Relaxed surfaces of CaZnSe2Ba4O12 (R-3m)

Miller indices refer to the conventional cell with roughly a = 5.7 Å, c = 27.8 Å. A slab's termination, or an adsorbate's site, needn't be the most stable one. Unless it was free, the lattice is the bulk crystal's, which may come from another functional.

A (0001) slab (8 Ba, 2 Ca, 24 O, 4 Se and 2 Zn atoms), relaxed in r2SCAN with the first 20 atoms held:
40
Lattice="5.7158 0 0 -2.8579 4.95 0 0 0 33.4116" pbc="T T F"
Ca 2.858 1.65 12.582
Ba 0 3.3 13.823
O 1.273 0.735 13.922
O 4.443 0.735 13.922
O 2.858 3.48 13.922
Se 0 0 14.958
O 0 1.519 16.028
O -1.542 4.19 16.028
O 1.542 4.19 16.028
Ba 2.858 1.65 16.147
Zn 0 3.3 17.265
Ba 0 0 18.383
O 2.858 0.131 18.501
O 1.542 2.41 18.501
O 4.174 2.41 18.501
Se 2.858 1.65 19.572
O 1.585 0.915 20.608
O 4.131 0.915 20.608
O 2.858 3.12 20.608
Ba 0 3.3 20.707
Zn 0 0 8.304
Ba 2.858 1.65 9.011
O 0 1.752 9.004
O -1.341 4.074 9.004
O 1.341 4.074 9.004
Se 0 3.3 10.137
O -1.301 2.549 11.171
O 1.301 2.549 11.171
O 0 4.803 11.171
Ba 0 0 11.443
Ca 0 0 21.979
Ba 2.858 1.65 23.302
O 0 1.823 23.277
O -1.279 4.038 23.277
O 1.279 4.038 23.277
Se 0 3.3 24.384
O -1.276 2.564 25.349
O 1.276 2.564 25.349
O 0 4.773 25.349
Ba 0 0 25.593

A (10-17) slab (16 Ba, 4 Ca, 48 O, 8 Se and 4 Zn atoms), relaxed in r2SCAN with the first 27 atoms held:
80
Lattice="5.7158 0 0 -2.8579 14.8696 0 0 0 28.2701" pbc="T T F"
Ca 0 0 12.177
Ba 2.858 6.09 12.526
O -1.273 13.315 12.64
O 1.273 13.315 12.64
O 0 6.117 12.7
Se 0 12.092 12.983
O 2.858 3.267 13.101
Ba 0 3.344 13.292
O -1.316 10.828 13.336
O 1.316 10.828 13.336
Zn 2.858 9.357 13.735
O -1.316 7.887 14.135
O 1.316 7.887 14.135
Ba 2.858 0.501 14.179
O 0 0.578 14.37
Se 0 6.623 14.488
O 1.273 5.399 14.83
O 4.443 5.399 14.83
O 0 12.598 14.771
Ba 2.858 12.625 14.945
Ca 2.858 3.845 15.294
Ba 0 9.935 15.643
O 1.273 2.291 15.758
O 4.443 2.291 15.758
O 2.858 9.962 15.817
Se 0 1.067 16.1
O 0 7.112 16.219
O 2.86 14.814 7.259
Ba 0 7.516 8.106
O 2.858 7.65 8.114
O -1.502 12.697 8.369
O 1.499 12.701 8.366
Se 2.858 13.629 8.353
O 0 5.032 8.737
Ba 2.858 5.034 8.849
Ca 0.001 10.977 9.047
Ba 0 2.49 9.414
O -1.551 9.475 9.424
O 1.551 9.475 9.423
O 2.858 2.305 9.588
Se 2.858 8.276 9.78
O 2.857 14.358 9.874
O 1.553 7.019 10.22
O 4.163 7.019 10.221
Ba 0 14.418 10.347
Zn 0 5.557 10.664
O 1.557 4.028 11
O 4.16 4.028 11
Ba 2.858 11.405 11.176
O 0 11.651 11.151
Se 2.858 2.784 11.362
O 1.567 1.528 11.643
O 4.148 1.528 11.643
O 2.858 8.826 11.575
Ba 0 8.763 11.887
O -1.539 14.67 16.402
O 1.557 14.655 16.384
Ba 2.862 7.315 16.519
Zn 0.036 13.345 16.969
O -1.552 11.731 17.225
O 1.557 11.726 17.216
Ba 0.008 4.289 17.315
O 2.892 4.398 17.419
Se 2.863 10.526 17.707
O -0.007 1.525 17.799
O -1.541 9.287 17.994
O 1.548 9.293 17.995
Ba 2.706 1.453 18.506
Ca 0.024 7.678 18.524
O 1.655 6.156 18.774
O 0.043 13.678 18.856
Ba 2.885 13.892 18.866
Se 2.88 4.926 19.044
O 4.136 6.106 19.01
O 2.861 11.105 19.354
Ba 0.01 11.236 19.397
O 4.206 3.629 19.473
O 1.74 3.864 19.774
Zn -0.076 2.66 20.18
O 0.705 1.084 20.371

A (10-14) slab (24 Ba, 6 Ca, 72 O, 12 Se and 6 Zn atoms), relaxed in r2SCAN with the first 40 atoms held:
120
Lattice="11.4316 0 0 0 11.457 0 0 0 26.1832" pbc="T T F"
O 2.858 2.892 11.946
O 8.574 2.892 11.946
O 2.858 8.565 12.046
O 8.574 8.565 12.046
Ba 0 2.915 12.15
Ba 5.716 2.915 12.15
Ba 2.858 5.765 12.16
Ba 8.574 5.765 12.16
Ba 0 8.544 12.221
Ba 5.716 8.544 12.221
Ba 2.858 11.394 12.231
Ba 8.574 11.394 12.231
O 0 5.744 12.336
O 5.716 5.744 12.336
O 0 11.417 12.435
O 5.716 11.417 12.435
O 1.273 1.23 14.237
O 4.443 1.23 14.237
O 6.989 1.23 14.237
O 10.159 1.23 14.237
Ca 2.858 2.852 14.214
Ca 8.574 2.852 14.214
O 1.273 4.473 14.19
O 4.443 4.473 14.19
O 6.989 4.473 14.19
O 10.159 4.473 14.19
Se 0 5.744 14.194
Se 5.716 5.744 14.194
O 1.316 7.056 14.198
O 4.4 7.056 14.198
O 7.031 7.056 14.198
O 10.116 7.056 14.198
Zn 2.858 8.58 14.214
Zn 8.574 8.58 14.214
O 1.316 10.104 14.229
O 4.4 10.104 14.229
O 7.031 10.104 14.229
O 10.116 10.104 14.229
Se 0 11.416 14.233
Se 5.716 11.416 14.233
O 0.121 11.389 7.89
O 5.836 11.389 7.891
O 0 5.735 8.111
O 5.716 5.733 8.114
Ba 5.715 2.935 8.229
Ba 11.43 2.933 8.227
Ba 0 8.562 8.247
Ba 5.716 8.563 8.246
Ba 2.792 11.445 8.173
Ba 8.507 11.445 8.174
O 2.848 2.905 8.306
O 8.569 2.905 8.306
Ba 2.856 5.74 8.285
Ba 8.572 5.74 8.285
O 2.853 8.563 8.344
O 8.565 8.562 8.345
O 1.577 1.618 10.129
O 4.128 1.615 10.114
O 7.297 1.617 10.126
O 9.847 1.617 10.117
Se 2.854 2.888 10.133
Se 8.572 2.888 10.134
O 1.548 4.191 10.138
O 4.159 4.19 10.132
O 7.268 4.191 10.135
O 9.879 4.19 10.135
Zn 0 5.744 10.052
Zn 5.716 5.746 10.055
Ca 5.705 11.454 10.11
Ca 11.421 11.452 10.109
O 1.558 7.269 10.165
O 4.155 7.27 10.165
O 7.272 7.268 10.168
O 9.869 7.269 10.163
Se 2.856 8.568 10.171
Se 8.571 8.568 10.171
O 1.588 9.837 10.172
O 4.125 9.838 10.162
O 7.301 9.836 10.174
O 9.838 9.839 10.16
Ba 0.005 2.794 16.048
O 5.688 5.742 16.041
O 11.404 5.752 16.034
Ba 5.721 8.626 16.003
O 0.015 11.411 16.006
O 5.73 11.393 16.009
Ba 2.815 5.694 16.189
Ba 8.514 5.798 16.179
Ba 0.049 8.711 16.301
O 3.005 8.415 16.369
O 8.419 8.594 16.389
Ba 5.771 2.618 16.472
O 2.667 2.789 16.509
O 8.761 3.057 16.482
Ba 2.94 11.386 16.505
Ba 8.691 11.438 16.578
Se 2.95 8.478 18.138
O 10.081 1.783 18.214
Se 8.693 2.987 18.225
O 1.315 4.057 18.192
O 1.786 7.172 18.199
O 7.066 7.398 18.225
Se 8.572 8.52 18.151
O 9.83 9.636 18.201
O 4.3 9.706 18.159
O 4.055 1.747 18.267
Se 2.842 2.919 18.257
O 7.489 4.264 18.254
O 9.565 7.154 18.4
O 7.599 1.779 18.545
O 3.858 4.267 18.455
Ca 5.724 5.604 18.46
Ca 0.005 5.866 18.461
O 1.831 9.654 18.471
O 4.192 7.407 18.858
O 7.496 9.661 18.938
O 9.885 4.056 19.009
Zn 5.763 8.814 19.003
Zn 0.056 2.71 19.13
O 1.829 1.971 19.305
